Relaxed point defects in Li3TaO4 (P2/c)

Each is one defect in a periodic cell, named by the atoms that it adds and removes. Nearby atoms may have rearranged, and its site needn't be the most stable one. Unless it was free, the lattice is the bulk crystal's, which may come from another functional.

One interstitial Li atom (Li37O48Ta12, net moment 1 μB), relaxed in r2SCAN with the lattice free:
97
Lattice="6.018 5.9984 0.0135 -6.0174 5.9978 0.0004 15.0657 0.0152 12.466" pbc="T T T"
Li 0.687 7.899 0.802
O 2.332 3.665 0.913
Li -2.145 5.206 0.879
Li 3.9 5.186 0.93
Li 6.667 5.667 0.896
O -0.851 6.764 0.94
O 2.338 9.675 0.906
Li 0.524 5.176 1.003
O -3.814 6.858 1.027
O 5.179 6.855 0.96
Ta 3.933 8.266 1.027
Li 0.74 2.32 1.125
O -0.838 3.678 1.081
O 2.332 6.855 1.129
Ta -2.146 8.156 1.07
O -0.815 9.595 1.126
Li 0.802 9.73 2.073
O 0.837 5.338 3.033
O 6.923 5.327 3.002
O 3.657 8.182 2.999
O 3.646 2.311 3.083
Li 2.196 3.756 3.104
Li -0.701 6.615 3.108
Ta 2.261 6.574 3.103
Li 5.332 6.582 3.089
Ta 8.383 6.629 3.054
Li 5.337 9.982 3.117
Li 4.834 3.853 3.206
O 3.677 5.347 3.174
O 0.862 8.189 3.203
O 6.877 8.193 3.202
O 3.758 11.348 3.201
Li 2.624 9.803 3.436
O 5.342 3.697 5.122
O 2.173 6.865 5.065
O 8.184 6.868 5.084
Li 9.739 8.233 5.135
O 5.358 9.671 5.126
Ta 6.58 2.286 5.183
Li 4.025 5.288 5.214
Li 6.747 5.267 5.158
Li 10.092 5.287 5.216
O 5.336 6.834 5.226
O 11.371 6.85 5.244
Li 3.791 8.201 5.157
Ta 6.604 8.237 5.167
O 8.197 3.674 5.294
O 8.173 9.694 5.302
Li 6.719 11.242 5.294
O 6.884 2.345 7.136
Li 8.34 6.749 7.141
O 6.881 8.333 7.147
Li 8.357 0.76 7.164
O 3.699 5.171 7.203
O 9.73 5.169 7.203
O 9.714 2.32 7.311
Li 11.32 3.734 7.323
Ta 8.486 3.751 7.266
Li 5.046 6.749 7.253
Li 11.042 6.769 7.263
O 9.716 8.326 7.312
Ta 8.475 9.74 7.254
Li 5.299 3.764 7.35
O 6.879 5.155 7.361
O 12.879 5.162 7.36
O 8.195 3.84 9.222
O 14.189 3.839 9.219
O 11.377 0.685 9.263
Li 9.785 1.994 9.325
Li 12.791 2.281 9.294
Li 15.819 5.337 9.339
Li 9.781 5.359 9.33
Ta 6.789 5.454 9.325
Ta 12.794 5.458 9.316
O 11.365 6.683 9.267
Li 9.787 8.012 9.319
O 11.389 3.838 9.428
O 8.214 6.688 9.382
O 14.225 6.678 9.389
Li 12.814 8.293 9.374
O 11.409 9.847 9.435
O 15.868 2.345 11.315
Li 14.305 3.737 11.272
O 12.712 5.15 11.285
O 18.74 5.171 11.306
O 15.892 8.303 11.346
Li 14.506 0.813 11.365
Ta 17.142 3.73 11.409
Ta 11.09 3.751 11.38
O 9.859 5.178 11.437
Li 14.503 6.699 11.382
Li 11.235 6.8 11.435
Li 14.259 9.733 11.42
O 12.695 2.347 11.516
O 15.892 5.168 11.453
Li 17.279 6.728 11.457
O 12.688 8.349 11.504

One O vacancy (Li36O47Ta12), relaxed in r2SCAN:
95
Lattice="6.0066 -5.9832 0.0025 6.0066 5.9832 0.0025 -2.9902 0 12.416" pbc="T T T"
O 2.353 -2.321 0.923
O 8.371 -2.318 0.933
Li 3.826 -0.743 0.942
Li 9.85 -0.749 0.942
O 5.203 -5.15 0.986
Ta 3.956 -3.725 1.034
Li 0.515 -0.754 1.029
Li 6.516 -0.742 1.032
O 5.212 0.83 0.977
Ta 3.961 2.248 1.039
Li 6.792 -3.734 1.132
O 5.194 -2.304 1.085
O 2.364 0.836 1.126
O 8.354 0.847 1.142
Li 6.783 2.258 1.136
O 5.197 3.677 1.083
O 3.679 -3.819 3.005
O 0.825 -0.677 3.045
O 6.837 -0.677 3.046
O 3.698 2.152 3
Li 5.268 -5.33 3.095
Li 2.269 -2.267 3.106
Li 8.29 -2.27 3.11
Li 5.248 -1.974 3.091
Ta 2.259 0.546 3.111
Ta 8.27 0.543 3.109
Li 5.26 0.655 3.103
Li 5.265 3.984 3.101
O 6.942 -3.809 3.184
O 3.699 -0.687 3.153
O 9.712 -0.673 3.166
O 6.871 2.168 3.204
Li 3.758 -3.739 5.104
O 2.198 0.815 5.069
O 8.183 0.852 5.073
Li 3.737 2.247 5.07
O 5.333 3.68 5.119
Ta 6.584 -3.672 5.154
O 5.333 -2.288 5.178
O 8.191 -2.292 5.228
Li 3.985 -0.734 5.176
O 5.33 0.835 5.223
Ta 6.571 2.263 5.168
Li 3.983 5.209 5.184
O 5.37 -5.114 5.299
O 2.166 -2.322 5.282
Li 0.685 -0.72 5.274
Li 6.698 -0.733 5.284
Li 2.361 0.692 7.062
Li 8.34 0.724 7.142
O 6.858 2.322 7.142
Li 4.947 -5.279 7.23
Ta 2.446 -2.269 7.249
O 3.696 -0.838 7.203
Li 5.012 0.748 7.234
Ta 2.421 3.683 7.22
O 3.669 5.149 7.15
O 3.691 -3.68 7.31
O 0.848 -0.846 7.342
O 6.838 -0.846 7.346
O 3.644 2.263 7.287
Li 5.263 3.755 7.318
Li 5.237 -2.174 7.351
O 2.152 -2.162 9.216
O -0.669 0.698 9.231
O 2.112 3.756 9.176
Li 3.768 -3.988 9.316
Li 3.755 -0.647 9.318
Ta 6.759 -0.55 9.306
Ta 0.758 -0.54 9.304
O 5.334 0.682 9.253
Li 3.73 1.997 9.304
Li 6.753 2.27 9.306
Li 3.769 5.324 9.284
O 5.354 -2.164 9.415
O 2.184 0.687 9.379
O 8.204 0.659 9.367
O 5.35 3.831 9.4
Li 0.76 2.26 9.468
O 3.835 -3.676 11.332
Li 2.242 -2.255 11.282
O 6.687 -0.85 11.277
O 0.667 -0.845 11.271
O 3.831 2.306 11.318
Li 2.247 3.732 11.297
Ta 5.069 -2.251 11.39
O 3.828 -0.825 11.431
Li 2.521 0.744 11.392
Li 8.515 0.738 11.383
Ta 5.07 3.725 11.373
O 3.822 5.148 11.421
Li -0.819 0.742 11.492
Li 5.194 0.753 11.477
O 0.665 2.32 11.481
O 6.669 2.319 11.482

One O vacancy (Li36O47Ta12, charge -2, atomic moments summing to 1.4 μB), loosely relaxed in r2SCAN:
95
Lattice="6.0066 -5.9832 0.0025 6.0066 5.9832 0.0025 -2.9902 0 12.416" pbc="T T T"
O 2.356 -2.319 0.927
O 8.373 -2.312 0.934
O 5.201 -5.15 0.963
Ta 3.96 -3.729 1.032
Li 9.847 -0.751 0.954
Li 0.507 -0.739 1.043
Li 3.793 -0.745 1.036
Li 6.492 -0.747 1.038
O 5.215 0.834 0.976
Ta 3.951 2.243 1.045
Li 6.8 -3.736 1.132
O 5.195 -2.306 1.08
O 2.375 0.846 1.105
O 8.354 0.862 1.134
Li 6.782 2.269 1.148
O 5.194 3.676 1.082
O 3.684 -3.815 2.997
O 0.81 -0.681 3.045
O 6.839 -0.668 3.026
O 3.697 2.165 2.994
O 6.924 -3.821 3.128
Li 8.259 -2.285 3.144
Li 2.301 -2.224 3.128
O 3.669 -0.666 3.114
O 9.718 -0.659 3.134
Ta 8.276 0.545 3.109
Ta 2.198 0.597 3.132
Li 5.224 0.608 3.115
Li 5.254 4.007 3.105
Li 5.286 -5.272 3.233
Li 5.317 -2.084 3.156
O 6.888 2.178 3.197
Li 3.874 -3.741 5.104
O 8.263 -2.26 5.147
Li 3.96 -0.749 5.136
O 2.276 0.78 5.074
O 8.187 0.852 5.059
Li 3.76 2.266 5.092
O 5.34 3.676 5.102
O 5.324 -2.272 5.162
Li 9.914 -0.826 5.242
O 5.342 0.836 5.203
Ta 6.58 2.264 5.167
O 5.372 -5.132 5.271
Ta 6.684 -3.662 5.307
O 2.168 -2.318 5.284
Li 6.664 -0.772 5.267
Li 0.616 -0.698 5.305
Li 2.408 0.719 7.051
Li 8.377 0.651 7.113
O 6.86 2.311 7.132
Li 4.937 -5.295 7.179
Ta 2.449 -2.283 7.249
Li 5.271 -2.16 7.249
O 3.689 -0.847 7.214
Li 5.037 0.757 7.246
Ta 2.292 3.575 7.182
O 3.663 5.145 7.174
O 3.68 -3.695 7.317
O 0.842 -0.87 7.348
O 6.814 -0.779 7.349
O 3.681 2.251 7.302
Li 5.126 3.773 7.312
O 2.149 -2.171 9.219
O 2.102 3.817 9.246
Li 3.721 5.266 9.161
Li 3.779 -4.003 9.307
Li 3.776 -0.647 9.3
Ta 6.796 -0.563 9.291
Ta 0.748 -0.54 9.291
O -0.677 0.686 9.252
O 5.336 0.675 9.282
Li 3.743 2.01 9.281
Li 6.745 2.255 9.298
O 5.331 -2.15 9.425
O 2.186 0.671 9.396
O 8.199 0.691 9.394
Li 0.762 2.29 9.392
O 5.352 3.821 9.413
O 3.838 -3.671 11.332
Li 2.235 -2.243 11.281
O 0.666 -0.848 11.27
O 6.669 -0.839 11.298
O 3.832 2.312 11.322
Li 2.234 3.743 11.286
Li 2.524 -5.242 11.373
Ta 5.075 -2.239 11.385
O 3.816 -0.824 11.445
Li 2.517 0.744 11.389
Li 5.208 0.753 11.444
Ta 5.068 3.737 11.375
O 3.823 5.157 11.446
Li -0.807 0.744 11.483
O 0.66 2.323 11.479
O 6.667 2.326 11.483

One O vacancy (Li36O47Ta12, charge -4), loosely relaxed in r2SCAN:
95
Lattice="6.0066 -5.9832 0.0025 6.0066 5.9832 0.0025 -2.9902 0 12.416" pbc="T T T"
O 8.384 -2.261 0.927
Li 9.873 -0.725 0.919
O 5.171 -5.125 0.953
Ta 3.923 -3.65 1.009
O 2.383 -2.335 0.982
Li 0.542 -0.732 1.035
Li 6.479 -0.716 1.028
O 5.236 0.871 1.04
Li 6.803 2.334 0.955
Li 6.777 -3.723 1.129
O 5.214 -2.285 1.067
Li 3.741 -0.713 1.086
O 8.362 0.846 1.116
O 2.361 0.917 1.119
Ta 3.936 2.224 1.081
O 5.171 3.697 1.103
O 3.692 -3.82 2.992
O 6.842 -0.643 3.029
O 3.668 2.213 3.041
Li 5.238 -5.264 3.096
O 6.842 -3.632 3.059
Li 8.248 -2.233 3.115
Li 2.321 -2.141 3.078
O 0.772 -0.625 3.06
O 3.649 -0.64 3.142
Li 5.177 0.579 3.126
Ta 8.27 0.586 3.079
Li 5.265 4.014 3.099
Li 5.303 -2.08 3.175
O 9.705 -0.647 3.163
Ta 2.114 0.706 3.246
O 6.905 2.195 3.207
Li 3.878 -3.676 5.118
O 5.325 -2.311 5.12
Li 3.923 -0.768 5.097
O 8.204 0.847 5.053
Li 3.788 2.197 5.129
O 5.352 3.66 5.116
Ta 6.733 -3.819 5.167
O 8.269 -2.333 5.193
Li 6.628 -0.843 5.24
Li 9.938 -0.808 5.186
O 2.378 0.704 5.232
O 5.365 0.819 5.207
Ta 6.608 2.248 5.168
O 5.376 -5.158 5.327
O 2.177 -2.339 5.301
Li 0.681 -0.744 5.33
Li 5.268 -2.235 7.113
Li 8.346 0.701 7.107
O 6.871 2.253 7.131
O 3.633 5.138 7.118
Li 4.931 -5.298 7.232
Li 2.322 0.655 7.22
Li 5 0.726 7.223
Ta 2.398 3.594 7.201
O 3.659 -3.703 7.322
Ta 2.423 -2.24 7.283
O 0.864 -0.935 7.307
O 3.727 -0.879 7.265
O 6.831 -0.844 7.324
O 3.691 2.24 7.27
Li 5.232 3.76 7.304
O -0.717 0.663 9.227
O 5.335 0.651 9.248
O 2.094 3.72 9.158
O 5.231 3.668 9.233
Li 3.739 5.287 9.209
Li 3.778 -3.995 9.304
O 2.113 -2.23 9.255
Li 3.67 -0.572 9.333
Ta 6.746 -0.599 9.272
Li 6.707 2.225 9.268
O 5.365 -2.187 9.422
Ta 0.609 -0.688 9.406
O 8.196 0.616 9.363
O 2.152 0.657 9.361
Li 3.758 2.075 9.374
Li 0.825 2.119 9.47
O 3.851 -3.657 11.327
Li 2.274 -2.196 11.325
O 6.71 -0.86 11.262
Li 2.43 0.744 11.326
O 3.844 2.341 11.329
Li 2.357 3.669 11.328
Ta 5.2 3.889 11.278
Ta 5.101 -2.233 11.394
O 3.85 -0.812 11.431
Li 8.507 0.74 11.381
Li 5.119 0.865 11.439
O 6.707 2.364 11.448
O 3.837 5.206 11.431
O 0.823 -0.731 11.458
Li -0.8 0.774 11.538
O 0.672 2.327 11.504

One O vacancy (Li36O47Ta12, charge -3, atomic moments summing to 0.8 μB), loosely relaxed in r2SCAN:
95
Lattice="6.0066 -5.9832 0.0025 6.0066 5.9832 0.0025 -2.9902 0 12.416" pbc="T T T"
O 2.356 -2.329 0.942
O 8.377 -2.269 0.923
Li 9.861 -0.74 0.932
O 5.176 -5.135 0.956
Ta 3.935 -3.679 1.016
Li 6.479 -0.73 1.035
O 5.221 0.852 1.008
Li 6.781 2.306 1.041
Li 6.786 -3.723 1.132
O 5.196 -2.289 1.058
Li 0.529 -0.726 1.053
Li 3.743 -0.719 1.108
O 2.356 0.902 1.108
O 8.352 0.852 1.119
Ta 3.924 2.219 1.078
O 5.17 3.685 1.091
O 3.687 -3.816 2.988
O 6.838 -0.645 3.03
O 3.671 2.206 3.033
Li 5.242 -5.276 3.114
O 6.848 -3.637 3.063
Li 8.251 -2.236 3.122
Li 2.312 -2.142 3.085
O 0.771 -0.629 3.061
O 3.645 -0.646 3.133
Li 5.174 0.571 3.129
Ta 8.267 0.579 3.089
Li 5.264 4.009 3.101
Li 5.312 -2.091 3.175
O 9.704 -0.65 3.159
Ta 2.118 0.698 3.24
O 6.9 2.2 3.202
Li 3.884 -3.675 5.097
O 5.328 -2.308 5.119
Li 3.928 -0.774 5.086
O 8.205 0.854 5.056
Li 3.791 2.202 5.122
O 5.352 3.668 5.123
Ta 6.727 -3.811 5.171
O 8.275 -2.332 5.203
Li 6.626 -0.837 5.235
Li 9.952 -0.804 5.193
O 2.384 0.712 5.218
O 5.365 0.828 5.212
Ta 6.606 2.254 5.166
O 5.38 -5.153 5.326
O 2.18 -2.327 5.302
Li 0.677 -0.739 5.328
Li 5.289 -2.222 7.106
Li 8.344 0.694 7.105
O 6.874 2.277 7.136
O 3.648 5.143 7.135
Li 4.919 -5.282 7.216
Li 2.361 0.675 7.15
Li 5.012 0.728 7.219
Ta 2.4 3.609 7.2
O 3.672 -3.705 7.325
Ta 2.449 -2.255 7.273
O 0.866 -0.901 7.335
O 3.727 -0.869 7.262
O 6.836 -0.834 7.326
O 3.703 2.257 7.303
Li 5.234 3.747 7.304
O 2.135 -2.209 9.245
O -0.706 0.675 9.227
O 2.1 3.727 9.164
Li 3.732 5.31 9.211
Li 3.776 -3.986 9.309
Li 3.711 -0.61 9.322
Ta 6.746 -0.589 9.273
O 5.332 0.659 9.258
Li 3.753 2.047 9.338
Li 6.745 2.232 9.284
O 5.315 3.714 9.304
O 5.364 -2.181 9.421
Ta 0.67 -0.621 9.357
O 8.195 0.629 9.369
O 2.149 0.663 9.364
Li 0.789 2.191 9.457
O 3.843 -3.659 11.326
Li 2.263 -2.231 11.309
O 6.703 -0.858 11.266
O 3.841 2.347 11.334
Li 2.289 3.695 11.336
Ta 5.133 3.827 11.319
Ta 5.091 -2.234 11.393
O 0.773 -0.811 11.374
O 3.839 -0.811 11.426
Li 2.445 0.742 11.367
Li 8.498 0.74 11.376
O 3.824 5.193 11.421
Li -0.819 0.778 11.534
Li 5.15 0.821 11.454
O 0.665 2.319 11.492
O 6.686 2.342 11.456

One O vacancy (Li36O47Ta12, charge -1, atomic moments summing to 0.8 μB), loosely relaxed in r2SCAN:
95
Lattice="6.0066 -5.9832 0.0025 6.0066 5.9832 0.0025 -2.9902 0 12.416" pbc="T T T"
O 2.351 -2.319 0.922
O 8.372 -2.303 0.931
Li 9.85 -0.757 0.948
O 5.2 -5.15 0.976
Ta 3.959 -3.725 1.031
Li 0.514 -0.74 1.04
Li 3.792 -0.741 1.035
Li 6.496 -0.747 1.039
O 5.215 0.833 0.981
Ta 3.947 2.236 1.047
Li 6.801 -3.726 1.138
O 5.192 -2.303 1.075
O 2.369 0.853 1.113
O 8.352 0.857 1.134
Li 6.773 2.272 1.145
O 5.191 3.674 1.079
O 3.687 -3.819 2.995
O 6.838 -0.67 3.042
O 3.7 2.171 3.002
Li 5.253 -5.31 3.141
O 6.942 -3.765 3.144
Li 8.281 -2.268 3.13
Li 2.298 -2.221 3.117
Li 5.292 -2.056 3.145
O 0.798 -0.658 3.055
O 3.663 -0.668 3.114
Ta 2.205 0.6 3.145
Li 5.222 0.608 3.112
Ta 8.269 0.551 3.106
Li 5.259 3.99 3.1
O 9.708 -0.667 3.158
O 6.887 2.183 3.199
Li 3.827 -3.714 5.092
Li 3.949 -0.749 5.13
O 2.297 0.775 5.093
O 8.19 0.855 5.063
Li 3.767 2.246 5.082
O 5.342 3.676 5.117
Ta 6.647 -3.706 5.228
O 5.311 -2.293 5.159
O 8.253 -2.314 5.215
Li 9.947 -0.809 5.199
O 5.342 0.834 5.209
Ta 6.583 2.26 5.165
O 5.369 -5.13 5.31
O 2.171 -2.317 5.284
Li 6.658 -0.782 5.262
Li 0.652 -0.727 5.297
Li 2.395 0.708 7.048
Li 8.335 0.698 7.122
O 6.865 2.312 7.136
Li 4.911 -5.287 7.213
Ta 2.456 -2.276 7.248
Li 5.27 -2.151 7.228
O 3.697 -0.842 7.215
Li 5.029 0.751 7.228
Ta 2.387 3.649 7.219
O 3.652 5.149 7.151
O 3.688 -3.692 7.316
O 0.847 -0.867 7.343
O 6.83 -0.793 7.345
O 3.683 2.266 7.302
Li 5.22 3.748 7.315
O 2.151 -2.168 9.219
O -0.67 0.695 9.222
O 2.084 3.747 9.181
Li 3.76 5.317 9.244
Li 3.775 -3.986 9.313
Li 3.761 -0.655 9.308
Ta 6.757 -0.554 9.291
Ta 0.755 -0.543 9.292
O 5.331 0.684 9.265
Li 3.737 1.998 9.296
Li 6.755 2.266 9.307
O 5.342 -2.156 9.417
O 2.183 0.68 9.378
O 8.204 0.656 9.382
O 5.346 3.83 9.402
Li 0.744 2.261 9.455
O 3.837 -3.672 11.327
Li 2.238 -2.24 11.289
O 0.663 -0.844 11.263
O 6.682 -0.848 11.281
O 3.829 2.311 11.314
Li 2.235 3.734 11.314
Ta 5.073 -2.244 11.391
O 3.822 -0.821 11.434
Li 2.513 0.742 11.393
Li 8.518 0.735 11.379
Ta 5.068 3.733 11.373
O 3.819 5.153 11.423
Li -0.812 0.745 11.506
Li 5.195 0.755 11.47
O 0.661 2.321 11.479
O 6.665 2.323 11.477

One O vacancy (Li36O47Ta12, charge +2), loosely relaxed in HSE06:
95
Lattice="6.0066 -5.9832 0.0025 6.0066 5.9832 0.0025 -2.9902 0 12.416" pbc="T T T"
O 5.178 -5.142 0.947
O 2.356 -2.326 0.924
O 8.363 -2.323 0.929
Li 3.846 -0.755 0.892
Li 9.848 -0.731 0.891
Ta 3.933 -3.711 1.015
Li 6.497 -0.751 1.032
O 5.18 0.827 1.015
Ta 3.949 2.251 1.04
Li 6.505 5.208 0.99
Li 6.743 -3.739 1.064
O 5.176 -2.308 1.09
O 2.326 0.828 1.14
Li 6.77 2.243 1.124
O 5.176 3.663 1.11
O 8.356 0.846 1.156
Li 5.271 -5.354 2.85
Li 8.318 -2.193 2.874
O 3.682 -3.827 3.001
Li 2.223 -2.273 3.02
O 0.788 -0.675 3.046
O 3.583 2.153 3.014
Li 5.224 -2.035 3.075
O 6.871 -0.696 3.07
Ta 2.235 0.528 3.059
Li 5.268 0.625 3.102
Ta 8.275 0.564 3.106
Li 5.284 4.006 3.097
O 6.786 -3.864 3.203
O 3.65 -0.681 3.214
O 9.732 -0.64 3.212
O 6.886 2.153 3.217
Li 3.629 -3.517 4.973
Ta 6.882 -3.448 5.098
O 5.311 -2.451 5.104
O 1.986 0.838 5.072
O 8.193 0.873 5.082
Li 3.855 2.182 5.092
O 5.351 3.679 5.111
Li 3.828 4.927 5.122
O 8.24 -2.191 5.231
Li 0.869 -0.891 5.242
Li 4.032 -0.797 5.193
O 5.336 0.841 5.231
Ta 6.598 2.263 5.179
O 2.159 -2.31 5.287
Li 6.698 -0.59 5.317
O 0.882 2.324 7.034
O 6.886 2.327 7.134
O 3.698 -0.852 7.177
Li 2.281 0.729 7.163
Li 4.959 0.755 7.237
Li 8.346 0.758 7.159
O 3.714 5.142 7.167
O 3.711 -3.689 7.283
Ta 2.462 -2.271 7.274
Li 5.289 -2.311 7.346
O 0.848 -0.842 7.344
O 3.664 2.302 7.271
Li 5.315 3.738 7.341
O 6.881 -0.895 7.364
Ta 2.48 3.748 7.398
Li 4.955 -5.208 7.453
O 2.17 -2.156 9.211
O 5.328 0.688 9.233
Li 3.75 -0.65 9.322
Ta 0.763 -0.553 9.325
Ta 6.734 -0.523 9.334
O -0.66 0.687 9.289
Li 3.771 1.951 9.345
Li 6.765 2.279 9.325
O 2.208 3.814 9.264
Li 3.729 -3.973 9.359
O 5.404 -2.166 9.425
O 2.181 0.68 9.373
O 8.187 0.669 9.374
Li 0.755 2.234 9.447
O 5.369 3.832 9.415
Li 3.775 5.378 9.418
O 3.84 -3.666 11.33
Li 2.254 -2.246 11.294
O 0.678 -0.858 11.273
O 6.674 -0.839 11.275
O 3.841 2.303 11.334
Li 2.261 3.737 11.327
Li 2.509 -5.23 11.389
Ta 5.074 -2.255 11.384
O 3.837 -0.838 11.432
Li 2.518 0.742 11.398
Ta 5.075 3.716 11.37
O 3.834 5.138 11.435
Li -0.823 0.739 11.48
Li 5.167 0.747 11.514
O 0.663 2.32 11.514
O 6.658 2.322 11.486

One O vacancy (Li36O47Ta12, charge +1, atomic moments summing to 0.4 μB), loosely relaxed in HSE06:
95
Lattice="6.0066 -5.9832 0.0025 6.0066 5.9832 0.0025 -2.9902 0 12.416" pbc="T T T"
O 2.357 -2.325 0.925
O 8.363 -2.322 0.929
Li 3.84 -0.749 0.911
Li 9.844 -0.742 0.914
O 5.181 -5.145 0.971
Ta 3.938 -3.715 1.027
Li 6.507 -0.751 1.03
O 5.187 0.834 1.001
Ta 3.947 2.252 1.037
Li 6.51 5.22 1.011
Li 6.759 -3.742 1.09
O 5.18 -2.31 1.091
O 2.337 0.843 1.143
Li 6.77 2.25 1.127
O 5.177 3.667 1.105
O 8.354 0.848 1.155
Li 5.267 -5.356 2.947
O 3.663 -3.828 3.002
Li 8.299 -2.229 2.968
O 0.814 -0.676 3.045
O 3.612 2.156 3.002
Li 2.234 -2.276 3.059
Li 5.231 -1.997 3.078
O 6.855 -0.688 3.06
Ta 2.258 0.529 3.089
Li 5.271 0.644 3.103
Ta 8.267 0.558 3.113
Li 5.278 4 3.102
O 6.797 -3.856 3.206
O 3.674 -0.688 3.178
O 9.707 -0.663 3.199
O 6.875 2.154 3.217
Li 3.659 -3.597 5.027
Ta 6.73 -3.554 5.107
O 5.309 -2.361 5.101
O 2.129 0.856 5.056
O 8.183 0.86 5.081
Li 3.781 2.205 5.082
O 5.338 3.671 5.113
Li 3.836 4.98 5.149
Li 4.002 -0.752 5.193
O 5.334 0.837 5.232
Ta 6.583 2.262 5.177
O 2.151 -2.309 5.289
O 8.233 -2.298 5.29
Li 0.796 -0.806 5.263
Li 6.691 -0.656 5.307
Li 2.303 0.738 7.148
O 0.876 2.343 7.102
O 6.876 2.327 7.135
O 3.694 -0.845 7.191
Li 4.987 0.749 7.246
Li 8.364 0.74 7.156
O 3.7 5.133 7.179
O 3.7 -3.678 7.291
Ta 2.455 -2.265 7.265
O 0.852 -0.843 7.348
Li -0.974 0.786 7.319
O 3.686 2.296 7.318
Ta 2.468 3.715 7.347
Li 5.293 3.74 7.349
Li 5.284 -2.288 7.359
O 6.873 -0.869 7.365
O 2.162 -2.156 9.211
O 2.179 3.823 9.249
Li 3.754 -3.992 9.332
Li 3.759 -0.651 9.32
Ta 0.764 -0.544 9.319
Ta 6.755 -0.531 9.324
O -0.66 0.684 9.258
O 5.338 0.683 9.252
Li 3.773 1.959 9.338
Li 6.767 2.273 9.324
Li 3.775 5.357 9.347
O 5.386 -2.157 9.424
O 2.185 0.679 9.382
O 8.191 0.675 9.38
Li 0.754 2.253 9.369
O 5.375 3.833 9.422
O 3.843 -3.67 11.326
Li 2.255 -2.253 11.287
O 0.673 -0.853 11.274
O 6.676 -0.848 11.278
O 3.842 2.308 11.33
Li 2.254 3.733 11.306
Li 2.518 -5.236 11.389
Ta 5.075 -2.256 11.383
O 3.837 -0.838 11.435
Li 2.522 0.746 11.396
Ta 5.076 3.721 11.379
O 3.837 5.142 11.435
Li -0.82 0.744 11.479
Li 5.183 0.746 11.495
O 0.659 2.322 11.503
O 6.663 2.322 11.492

One O vacancy (Li36O47Ta12), loosely relaxed in HSE06:
95
Lattice="6.0066 -5.9832 0.0025 6.0066 5.9832 0.0025 -2.9902 0 12.416" pbc="T T T"
O 2.356 -2.323 0.92
O 8.363 -2.32 0.929
Li 3.833 -0.744 0.927
Li 9.837 -0.749 0.928
O 5.182 -5.145 0.983
Ta 3.938 -3.72 1.031
Li 6.509 -0.753 1.03
O 5.186 0.839 0.991
Ta 3.939 2.257 1.037
Li 6.507 5.23 1.02
Li 6.771 -3.732 1.116
O 5.178 -2.311 1.096
O 8.347 0.848 1.145
O 2.34 0.853 1.144
Li 6.769 2.254 1.131
O 5.179 3.669 1.101
Li 5.259 -5.362 3.042
O 3.635 -3.82 2.989
O 0.833 -0.688 3.025
O 3.633 2.155 2.997
Li 2.24 -2.271 3.085
Li 8.29 -2.255 3.101
Li 5.243 -1.993 3.094
O 6.843 -0.683 3.056
Ta 2.257 0.533 3.107
Ta 8.264 0.549 3.106
Li 5.265 0.651 3.11
Li 5.275 4 3.106
O 6.822 -3.844 3.212
O 3.683 -0.681 3.171
O 9.695 -0.671 3.174
O 6.866 2.153 3.213
Li 3.676 -3.692 5.058
Ta 6.581 -3.686 5.125
O 5.292 -2.359 5.106
O 2.161 0.857 5.054
O 8.177 0.853 5.069
Li 3.755 2.244 5.074
O 5.343 3.67 5.111
Li 4 -0.75 5.191
O 5.335 0.835 5.228
Ta 6.578 2.261 5.177
Li 3.908 5.083 5.176
O 2.155 -2.319 5.292
O 8.297 -2.29 5.301
Li 0.704 -0.733 5.285
Li 6.708 -0.709 5.288
Li 2.307 0.751 7.131
O 6.871 2.326 7.136
O 0.87 2.359 7.103
Li 5.034 -5.209 7.238
O 3.692 -0.842 7.193
Li 5.001 0.746 7.246
Li 8.371 0.741 7.158
O 3.716 5.156 7.224
O 3.682 -3.674 7.322
Ta 2.451 -2.26 7.264
O 6.871 -0.848 7.346
O 3.697 2.299 7.328
Ta 2.479 3.724 7.252
Li 5.283 -2.289 7.351
O 0.855 -0.854 7.363
Li 5.288 3.738 7.361
O 2.16 -2.153 9.219
O 2.16 3.834 9.221
Li 3.766 -3.999 9.321
Li 3.771 -0.648 9.312
Ta 6.781 -0.553 9.306
Ta 0.765 -0.54 9.321
O -0.655 0.686 9.254
O 5.346 0.669 9.252
Li 3.767 1.976 9.316
Li 0.773 2.275 9.311
Li 6.769 2.26 9.323
Li 3.766 5.336 9.305
O 5.376 -2.159 9.421
O 2.189 0.68 9.383
O 8.193 0.682 9.387
O 5.381 3.829 9.425
O 3.844 -3.672 11.326
Li 2.254 -2.256 11.282
O 0.672 -0.852 11.28
O 6.677 -0.855 11.277
O 3.843 2.309 11.322
Li 2.248 3.727 11.278
Li 2.52 -5.236 11.387
Ta 5.082 -2.259 11.379
O 3.837 -0.84 11.436
Li 2.526 0.749 11.393
Ta 5.077 3.724 11.377
O 3.836 5.144 11.436
Li -0.815 0.749 11.476
Li 5.196 0.742 11.469
O 0.659 2.32 11.497
O 6.663 2.32 11.493
